Relaxed structures from a DFT study of B on Ge's site at the perfect screw dislocation in Ge (Fd-3m)

They can include metastable forms and reference structures, such as a clean host or a free molecule. Learned potentials proposed many of the starting structures, and made any amorphous part.

The defect in the dipole's cell (BGe575, charge +1), relaxed in r2SCAN:
576
Lattice="21.2816 -19.7002 2.0054 20.7081 19.7002 -2.014 0 0 16.0607" pbc="T T T"
Ge 30.176 10.246 -1.006
Ge 27.841 9.472 -0.779
Ge 13.863 6.907 -0.658
Ge 13.867 9.367 -0.723
Ge 25.527 6.192 -0.571
Ge 16.185 10.207 -0.586
Ge 23.175 10.283 -0.575
Ge 25.487 13.587 -0.612
Ge 18.552 6.14 -0.492
Ge 20.868 6.981 -0.484
Ge 20.856 9.444 -0.529
Ge 16.183 12.67 -0.55
Ge 23.165 12.748 -0.52
Ge 18.497 13.507 -0.476
Ge 18.587 3.68 -0.342
Ge 18.474 15.968 -0.334
Ge 20.778 16.822 -0.316
Ge 20.711 19.279 -0.052
Ge 16.448 0.381 -0.028
Ge 40.801 0.402 0.005
Ge 14.189 -0.471 0.052
Ge 30.261 0.394 0.07
Ge 5.832 0.473 0.084
Ge 25.768 -3.659 0.416
Ge 14.114 -2.938 0.38
Ge 5.711 2.924 0.376
Ge 36.027 3.579 0.397
Ge 33.714 2.661 0.501
Ge 28.087 -2.821 0.559
Ge 8.043 3.678 0.631
Ge 11.834 -3.875 0.67
Ge 8.043 6.158 0.734
Ge 11.826 -6.297 0.751
Ge 30.468 -6.951 0.868
Ge 31.358 6.956 0.871
Ge 31.36 9.419 0.949
Ge 10.357 9.431 1.009
Ge 9.472 -6.991 1.082
Ge 10.357 6.962 1.091
Ge 32.769 -6.118 1.218
Ge 29.012 6.231 1.191
Ge 12.69 10.214 1.232
Ge 32.755 -3.626 1.29
Ge 29.017 3.801 1.25
Ge 26.681 10.281 1.279
Ge 26.675 12.753 1.343
Ge 7.062 -2.775 1.438
Ge 12.748 2.802 1.405
Ge 15.046 6.112 1.398
Ge 24.362 7.006 1.449
Ge 17.358 9.405 1.438
Ge 24.351 9.469 1.415
Ge 15.007 13.489 1.444
Ge 22.044 6.168 1.53
Ge 17.367 6.942 1.489
Ge 19.676 10.243 1.478
Ge 19.664 12.704 1.527
Ge 21.978 13.545 1.512
Ge 4.747 -3.642 1.561
Ge 35.097 -2.932 1.59
Ge 26.725 2.912 1.572
Ge 15.067 3.647 1.552
Ge 10.752 -0.566 1.679
Ge 19.765 2.859 1.7
Ge 22.073 3.705 1.674
Ge 21.946 16.005 1.663
Ge 34.911 -0.481 1.819
Ge 26.695 0.45 1.894
Ge 17.545 -0.449 2.04
Ge 24.423 -0.394 1.981
Ge 2.285 0.439 1.987
Ge 12.968 0.373 1.967
Ge 19.85 0.402 1.988
Ge 37.251 0.366 1.97
Ge 6.968 -0.339 2.115
Ge 20.034 -16.841 2.279
Ge 22.338 -15.985 2.298
Ge 22.248 -3.694 2.308
Ge 17.597 -2.91 2.286
Ge 22.32 -13.524 2.44
Ge 19.959 -7.001 2.447
Ge 15.288 -3.753 2.389
Ge 24.556 -2.842 2.353
Ge 37.24 2.815 2.353
Ge 4.539 3.743 2.389
Ge 17.64 -12.783 2.481
Ge 24.634 -12.682 2.515
Ge 17.644 -10.314 2.536
Ge 19.963 -9.466 2.492
Ge 15.301 -6.214 2.531
Ge 22.275 -6.155 2.457
Ge 15.318 -13.64 2.571
Ge 24.637 -10.219 2.551
Ge 26.964 -6.916 2.626
Ge 10.623 -2.893 2.617
Ge 32.544 3.608 2.634
Ge 12.986 -9.504 2.738
Ge 26.953 -9.375 2.691
Ge 12.988 -7.051 2.745
Ge 29.327 -3.651 2.698
Ge 29.301 -6.121 2.82
Ge 30.163 0.531 2.811
Ge 9.196 3.012 2.765
Ge 32.545 6.082 2.797
Ge 9.098 0.602 3.049
Ge 30.179 10.256 3.013
Ge 33.969 -7.026 3.226
Ge 8.299 -6.134 3.161
Ge 30.204 2.938 3.178
Ge 11.544 6.122 3.17
Ge 8.312 -3.657 3.283
Ge 11.548 3.649 3.316
Ge 27.863 6.987 3.267
Ge 13.855 9.415 3.297
Ge 27.852 9.456 3.259
Ge 31.641 -2.892 3.367
Ge 13.866 6.944 3.362
Ge 16.184 10.218 3.43
Ge 23.171 10.274 3.438
Ge 25.483 13.574 3.389
Ge 18.545 6.132 3.52
Ge 25.533 6.191 3.45
Ge 20.862 6.973 3.527
Ge 20.852 9.436 3.483
Ge 16.172 12.679 3.466
Ge 23.163 12.738 3.491
Ge 18.488 13.518 3.541
Ge 36.275 -3.753 3.59
Ge 3.541 -2.837 3.628
Ge 16.261 2.822 3.618
Ge 25.559 3.731 3.58
Ge 38.581 -2.912 3.693
Ge 23.251 2.891 3.701
Ge 18.575 3.669 3.667
Ge 18.462 15.981 3.687
Ge 20.768 16.827 3.705
Ge 28.032 -0.343 3.846
Ge 38.506 -0.452 3.926
Ge 3.373 -0.392 3.988
Ge 21.031 -0.418 4.019
Ge 16.31 0.372 3.994
Ge 23.324 0.434 3.983
Ge 33.966 0.356 4.006
Ge 40.813 0.399 3.984
Ge 20.675 19.282 3.989
Ge 13.988 -0.487 4.102
Ge 5.631 0.461 4.067
Ge 23.517 -16.806 4.28
Ge 18.846 -16.034 4.317
Ge 18.772 -3.727 4.309
Ge 21.08 -2.876 4.286
Ge 31.75 -0.57 4.307
Ge 18.794 -6.19 4.449
Ge 25.759 -3.636 4.426
Ge 14.111 -2.938 4.394
Ge 5.708 2.925 4.393
Ge 36.056 3.635 4.427
Ge 18.828 -13.571 4.467
Ge 25.806 -13.499 4.525
Ge 21.145 -12.723 4.456
Ge 21.143 -10.259 4.502
Ge 23.462 -9.415 4.543
Ge 16.478 -7.031 4.525
Ge 23.46 -6.95 4.49
Ge 28.075 -2.776 4.545
Ge 14.161 -12.802 4.625
Ge 16.478 -9.495 4.559
Ge 25.78 -6.105 4.588
Ge 11.777 -3.69 4.647
Ge 33.74 2.784 4.562
Ge 28.126 -12.681 4.699
Ge 14.164 -10.342 4.696
Ge 28.13 -10.223 4.714
Ge 7.986 3.864 4.687
Ge 11.782 -6.172 4.752
Ge 7.998 6.284 4.767
Ge 30.468 -6.981 4.898
Ge 31.363 6.934 4.874
Ge 30.458 -9.441 4.97
Ge 10.362 9.436 5.031
Ge 31.358 9.404 4.957
Ge 9.466 -6.975 5.108
Ge 10.352 6.974 5.103
Ge 32.822 -6.294 5.237
Ge 29.054 6.115 5.229
Ge 32.831 -3.878 5.32
Ge 29.067 3.627 5.324
Ge 12.688 10.223 5.289
Ge 26.665 10.299 5.286
Ge 7.072 -2.817 5.419
Ge 15.043 6.101 5.409
Ge 24.346 9.467 5.429
Ge 26.659 12.76 5.358
Ge 12.759 2.764 5.452
Ge 22.038 6.169 5.542
Ge 17.366 6.936 5.504
Ge 24.355 7.004 5.462
Ge 17.358 9.402 5.451
Ge 19.678 10.241 5.49
Ge 19.668 12.706 5.536
Ge 15.009 13.488 5.474
Ge 21.986 13.549 5.523
Ge 4.753 -3.663 5.561
Ge 35.109 -2.942 5.605
Ge 26.727 2.909 5.596
Ge 15.075 3.629 5.57
Ge 9.065 0.554 5.693
Ge 19.758 2.859 5.708
Ge 22.066 3.708 5.682
Ge 21.957 16.013 5.672
Ge 35.182 -0.479 5.929
Ge 26.883 0.461 5.888
Ge 17.545 -0.454 6.001
Ge 6.85 -0.388 5.981
Ge 24.55 -0.388 6.002
Ge 19.832 0.401 5.968
Ge 37.436 0.371 6.01
Ge 12.85 0.327 6.131
Ge 2.271 0.436 6.055
Ge 20.037 -16.845 6.287
Ge 22.343 -15.995 6.308
Ge 22.261 -3.683 6.328
Ge 17.59 -2.912 6.29
Ge 15.284 -3.759 6.406
Ge 24.576 -2.836 6.381
Ge 37.271 2.817 6.364
Ge 4.535 3.743 6.402
Ge 22.324 -13.533 6.452
Ge 17.654 -12.76 6.5
Ge 24.639 -12.689 6.529
Ge 19.97 -9.454 6.51
Ge 19.967 -6.99 6.467
Ge 15.301 -6.221 6.537
Ge 22.284 -6.146 6.476
Ge 15.337 -13.603 6.6
Ge 17.653 -10.297 6.553
Ge 24.635 -10.228 6.565
Ge 26.956 -6.944 6.635
Ge 9.196 2.879 6.633
Ge 12.98 -9.505 6.722
Ge 26.959 -9.411 6.699
Ge 12.979 -7.042 6.708
Ge 29.278 -3.654 6.686
Ge 32.512 3.626 6.703
Ge 29.278 -6.125 6.83
Ge 10.625 -3.022 6.779
Ge 32.526 6.102 6.827
Ge 31.718 -0.616 6.947
Ge 30.177 10.242 7.022
Ge 10.72 -0.611 7.064
Ge 8.279 -6.131 7.185
Ge 31.628 -3.022 7.246
Ge 11.525 6.114 7.179
Ge 27.847 7.009 7.236
Ge 27.843 9.464 7.245
Ge 33.966 -7.017 7.318
Ge 8.273 -3.66 7.33
Ge 11.507 3.639 7.3
Ge 13.864 9.374 7.313
Ge 30.209 2.844 7.377
Ge 13.861 6.912 7.374
Ge 16.185 10.207 7.445
Ge 25.488 13.584 7.414
Ge 18.553 6.14 7.536
Ge 25.529 6.187 7.457
Ge 20.869 6.979 7.544
Ge 20.857 9.443 7.499
Ge 23.176 10.281 7.453
Ge 16.182 12.668 7.482
Ge 23.166 12.747 7.508
Ge 36.269 -3.754 7.616
Ge 3.562 -2.84 7.633
Ge 16.28 2.829 7.642
Ge 25.547 3.728 7.6
Ge 18.496 13.509 7.555
Ge 38.573 -2.909 7.724
Ge 23.237 2.891 7.707
Ge 18.588 3.679 7.685
Ge 18.474 15.97 7.698
Ge 20.778 16.823 7.715
Ge 33.846 0.313 7.883
Ge 38.51 -0.456 8.021
Ge 3.508 -0.391 8.007
Ge 20.996 -0.418 8.008
Ge 27.887 -0.386 8.046
Ge 16.45 0.38 7.998
Ge 23.302 0.432 7.953
Ge 40.794 0.402 8.039
Ge 20.705 19.28 7.983
Ge 14.19 -0.472 8.08
Ge 5.828 0.474 8.115
Ge 23.509 -16.804 8.305
Ge 18.864 -16.024 8.33
Ge 18.762 -3.722 8.32
Ge 21.07 -2.875 8.296
Ge 25.768 -3.655 8.45
Ge 14.115 -2.938 8.409
Ge 30.109 0.531 8.382
Ge 5.709 2.924 8.407
Ge 36.069 3.618 8.432
Ge 18.84 -13.564 8.481
Ge 25.807 -13.497 8.55
Ge 21.152 -12.719 8.467
Ge 21.147 -10.258 8.516
Ge 16.469 -7.028 8.542
Ge 23.46 -6.954 8.508
Ge 18.785 -6.186 8.463
Ge 14.149 -12.782 8.647
Ge 16.474 -9.492 8.576
Ge 23.463 -9.416 8.558
Ge 25.78 -6.118 8.603
Ge 28.089 -2.815 8.609
Ge 33.757 2.75 8.555
Ge 14.148 -10.312 8.711
Ge 11.834 -3.876 8.7
Ge 8.042 3.677 8.662
Ge 28.12 -12.658 8.766
Ge 28.127 -10.204 8.761
Ge 11.827 -6.299 8.78
Ge 8.042 6.158 8.766
Ge 30.462 -6.958 8.912
Ge 31.356 6.961 8.906
Ge 30.462 -9.427 8.988
Ge 10.358 9.43 9.045
Ge 31.36 9.424 8.98
Ge 9.472 -6.994 9.111
Ge 10.357 6.961 9.124
Ge 29.003 6.263 9.238
Ge 32.768 -6.139 9.28
Ge 28.997 3.841 9.313
Ge 12.69 10.215 9.276
Ge 26.681 10.28 9.305
Ge 32.75 -3.651 9.413
Ge 12.749 2.801 9.435
Ge 15.047 6.11 9.427
Ge 24.352 9.468 9.443
Ge 26.675 12.752 9.37
Ge 7.062 -2.775 9.466
Ge 17.368 6.941 9.518
Ge 24.362 7.005 9.477
Ge 17.359 9.403 9.468
Ge 19.677 10.242 9.507
Ge 15.01 13.485 9.478
Ge 21.98 13.545 9.541
Ge 4.748 -3.644 9.588
Ge 35.097 -2.937 9.631
Ge 26.714 2.917 9.613
Ge 15.068 3.646 9.581
Ge 22.044 6.167 9.559
Ge 19.666 12.703 9.556
Ge 10.753 -0.567 9.708
Ge 19.764 2.859 9.728
Ge 22.072 3.704 9.703
Ge 21.948 16.005 9.692
Ge 34.94 -0.492 9.942
Ge 26.651 0.455 9.95
Ge 24.391 -0.395 10.026
Ge 2.28 0.44 10.02
Ge 12.97 0.372 9.996
Ge 19.85 0.402 10.013
Ge 37.267 0.369 10.034
Ge 17.546 -0.449 10.067
Ge 6.969 -0.339 10.144
Ge 20.034 -16.84 10.31
Ge 22.339 -15.984 10.329
Ge 22.245 -3.693 10.339
Ge 17.598 -2.91 10.315
Ge 15.289 -3.753 10.419
Ge 24.551 -2.842 10.386
Ge 37.251 2.82 10.394
Ge 4.538 3.745 10.42
Ge 22.321 -13.523 10.47
Ge 17.655 -12.767 10.512
Ge 24.635 -12.68 10.546
Ge 19.968 -9.46 10.523
Ge 19.961 -6.997 10.479
Ge 22.275 -6.153 10.489
Ge 15.336 -13.612 10.604
Ge 17.65 -10.303 10.567
Ge 24.638 -10.217 10.582
Ge 15.302 -6.213 10.561
Ge 10.624 -2.894 10.647
Ge 26.954 -9.369 10.723
Ge 26.965 -6.909 10.66
Ge 32.55 3.627 10.693
Ge 12.987 -9.502 10.769
Ge 12.989 -7.049 10.775
Ge 29.332 -3.63 10.752
Ge 9.197 3.011 10.795
Ge 32.548 6.098 10.833
Ge 29.302 -6.106 10.859
Ge 30.178 10.261 11.045
Ge 9.099 0.601 11.078
Ge 30.154 0.565 11.084
Ge 8.299 -6.134 11.19
Ge 30.196 2.989 11.241
Ge 11.546 6.119 11.201
Ge 33.969 -7.025 11.286
Ge 8.312 -3.658 11.312
Ge 11.549 3.647 11.346
Ge 27.852 7.01 11.309
Ge 13.859 9.406 11.33
Ge 27.847 9.472 11.295
Ge 13.869 6.938 11.393
Ge 25.484 13.573 11.418
Ge 31.62 -2.808 11.463
Ge 18.545 6.132 11.549
Ge 25.527 6.197 11.484
Ge 20.853 9.436 11.512
Ge 16.187 10.215 11.46
Ge 23.172 10.274 11.467
Ge 16.177 12.676 11.497
Ge 23.164 12.737 11.521
Ge 36.281 -3.759 11.628
Ge 16.262 2.821 11.647
Ge 25.55 3.737 11.619
Ge 20.863 6.973 11.556
Ge 18.492 13.516 11.571
Ge 38.583 -2.911 11.727
Ge 3.543 -2.838 11.657
Ge 23.243 2.894 11.734
Ge 18.575 3.668 11.697
Ge 18.467 15.978 11.717
Ge 20.771 16.826 11.734
Ge 27.975 -0.335 11.908
Ge 38.509 -0.453 11.985
Ge 3.375 -0.392 12.016
Ge 16.311 0.372 12.023
Ge 23.3 0.438 12.024
Ge 40.814 0.401 12.026
Ge 20.685 19.282 12.022
Ge 13.989 -0.487 12.131
Ge 21.015 -0.417 12.054
Ge 33.907 0.339 12.091
Ge 5.632 0.461 12.096
Ge 23.516 -16.805 12.311
Ge 18.77 -3.726 12.34
Ge 21.077 -2.875 12.317
Ge 18.855 -16.031 12.351
Ge 14.112 -2.938 12.424
Ge 5.708 2.925 12.423
Ge 18.833 -13.568 12.5
Ge 21.148 -12.72 12.488
Ge 21.145 -10.256 12.533
Ge 23.462 -6.947 12.522
Ge 18.793 -6.188 12.48
Ge 25.752 -3.632 12.459
Ge 36.06 3.637 12.46
Ge 25.807 -13.497 12.556
Ge 16.481 -9.491 12.59
Ge 23.463 -9.412 12.575
Ge 16.478 -7.028 12.556
Ge 25.78 -6.099 12.622
Ge 28.061 -2.764 12.591
Ge 33.748 2.781 12.607
Ge 14.167 -12.793 12.659
Ge 28.127 -12.677 12.73
Ge 14.166 -10.335 12.728
Ge 28.132 -10.219 12.746
Ge 11.778 -3.689 12.677
Ge 31.711 -0.541 12.685
Ge 7.987 3.864 12.716
Ge 11.782 -6.17 12.782
Ge 7.999 6.284 12.796
Ge 30.471 -6.972 12.932
Ge 31.362 6.944 12.909
Ge 30.459 -9.434 13.002
Ge 31.357 9.411 12.989
Ge 9.466 -6.971 13.138
Ge 10.353 6.974 13.132
Ge 10.363 9.435 13.059
Ge 32.813 -6.258 13.287
Ge 29.046 6.142 13.267
Ge 12.691 10.219 13.316
Ge 26.662 10.307 13.323
Ge 32.812 -3.832 13.391
Ge 7.073 -2.817 13.448
Ge 29.06 3.663 13.37
Ge 15.046 6.095 13.439
Ge 26.657 12.766 13.392
Ge 12.76 2.763 13.482
Ge 17.367 6.935 13.535
Ge 24.35 7.008 13.496
Ge 17.36 9.401 13.482
Ge 24.344 9.47 13.461
Ge 19.679 10.24 13.521
Ge 15.012 13.488 13.502
Ge 4.754 -3.664 13.59
Ge 35.109 -2.945 13.632
Ge 26.724 2.915 13.63
Ge 15.077 3.625 13.601
Ge 22.035 6.172 13.574
Ge 19.671 12.704 13.567
Ge 21.987 13.548 13.553
Ge 9.066 0.553 13.722
Ge 19.755 2.861 13.74
Ge 22.062 3.711 13.716
Ge 21.959 16.011 13.703
Ge 26.85 0.466 13.942
Ge 17.54 -0.453 14.035
Ge 35.151 -0.491 13.986
Ge 6.851 -0.388 14.01
Ge 24.527 -0.385 14.039
Ge 19.825 0.403 14.004
Ge 2.279 0.437 14.085
Ge 37.408 0.366 14.058
Ge 12.851 0.327 14.161
Ge 20.04 -16.843 14.323
Ge 22.346 -15.992 14.341
Ge 17.589 -2.911 14.322
Ge 15.283 -3.758 14.437
Ge 22.256 -3.683 14.36
Ge 24.568 -2.834 14.414
Ge 37.264 2.811 14.4
Ge 4.537 3.745 14.432
Ge 22.328 -13.528 14.484
Ge 17.656 -12.759 14.531
Ge 19.971 -9.453 14.541
Ge 19.966 -6.99 14.498
Ge 22.282 -6.146 14.507
Ge 15.34 -13.601 14.632
Ge 24.643 -12.681 14.561
Ge 17.654 -10.295 14.584
Ge 24.644 -10.217 14.596
Ge 15.301 -6.219 14.568
Ge 26.97 -9.391 14.729
Ge 12.979 -7.039 14.74
Ge 26.977 -6.917 14.665
Ge 29.336 -3.588 14.707
Ge 9.196 2.879 14.662
Ge 32.516 3.632 14.725
Ge 12.98 -9.501 14.754
Ge 10.625 -3.021 14.81
Ge 29.302 -6.074 14.856
Ge 32.53 6.103 14.855
Ge 10.72 -0.61 15.094
B 31.757 -0.642 15.058
Ge 8.278 -6.129 15.216
Ge 31.654 -2.731 15.245
Ge 11.525 6.113 15.208
Ge 33.971 -7.023 15.341
Ge 11.508 3.639 15.329
Ge 27.843 7.018 15.275
Ge 8.273 -3.658 15.361
Ge 30.23 2.797 15.361
Ge 36.273 -3.755 15.641
Ge 25.544 3.732 15.631
Ge 3.564 -2.842 15.663
Ge 16.28 2.83 15.675
Ge 23.235 2.893 15.739
Ge 38.576 -2.912 15.752
Ge 33.618 0.187 15.835
Ge 38.52 -0.458 16.045
Ge 3.514 -0.391 16.037
Ge 20.991 -0.418 16.044
Ge 27.945 -0.39 16.044
Ge 23.294 0.434 15.991
Ge 23.512 -16.803 16.337
Ge 21.068 -2.875 16.328
Ge 18.859 -16.027 16.363
Ge 18.761 -3.722 16.352
Ge 18.837 -13.568 16.512
Ge 21.15 -12.721 16.499
Ge 21.146 -10.26 16.546
Ge 23.461 -6.956 16.536
Ge 18.784 -6.186 16.494
Ge 25.81 -13.495 16.58
Ge 16.474 -9.492 16.607
Ge 23.463 -9.417 16.588
Ge 16.469 -7.029 16.573
Ge 25.781 -6.12 16.631
Ge 14.15 -12.781 16.677
Ge 14.149 -10.312 16.741
Ge 28.122 -12.655 16.794
Ge 28.13 -10.2 16.788
Ge 30.464 -9.421 17.013
